Relaxed point defects in Ba2ZnO3 (Imm2)

Each is one defect in a periodic cell, named by the atoms that it adds and removes. Nearby atoms may have rearranged, and its site needn't be the most stable one. Unless it was free, the lattice is the bulk crystal's, which may come from another functional.

One interstitial O atom (Ba16O25Zn8, net moment 2 μB), relaxed in r2SCAN with the lattice free:
49
Lattice="-8.4617 0 0 12.6926 0.0001 -7.6407 -38.0777 -13.1453 15.2813" pbc="T T T"
O -0.007 -1.92 -4.128
O 4.224 -1.928 -3.771
O -6.381 -4.565 -1.959
O -2.094 -4.565 -1.959
Ba -6.451 -1.78 -1.959
Ba -2.024 -1.78 -1.959
O -4.238 -1.928 -0.161
Ba -12.699 -4.533 -0.079
Ba -8.468 -4.573 -0.031
O -8.468 -1.927 0.201
O -16.93 -6.509 1.853
Zn -14.815 -6.508 1.859
O -12.699 -6.507 1.853
Zn -10.584 -6.508 1.859
O -14.815 -4.588 1.863
O -10.584 -4.588 1.863
Ba -10.584 -1.875 1.858
Ba -6.352 -1.875 1.858
Ba -16.93 -8.445 3.744
Ba -12.699 -4.572 3.744
Ba -21.161 -8.484 3.791
Ba -16.93 -4.533 3.791
Ba -27.409 -11.236 5.682
Ba -23.375 -11.236 5.682
O -23.304 -8.452 5.682
O -19.018 -8.452 5.682
Zn -23.276 -6.508 5.677
O -21.161 -6.54 5.672
Zn -19.046 -6.508 5.677
O -16.93 -6.477 5.672
O -29.623 -11.089 7.48
Zn -29.623 -13.081 7.597
Zn -25.392 -13.081 7.588
Ba -21.161 -8.484 7.562
Ba -25.392 -8.443 7.609
O -31.57 -13.081 7.687
O -27.675 -13.081 7.687
O -25.392 -11.09 7.842
Ba -31.738 -11.142 9.499
Ba -27.508 -11.142 9.499
O -31.738 -8.428 9.504
O -27.507 -8.428 9.504
O -29.623 -11.097 11.154
O -35.792 -13.081 11.318
O -31.915 -13.081 11.318
Zn -38.084 -13.081 11.411
Zn -33.854 -13.081 11.401
O -33.854 -11.089 11.511
O -38.084 -13.081 13.32
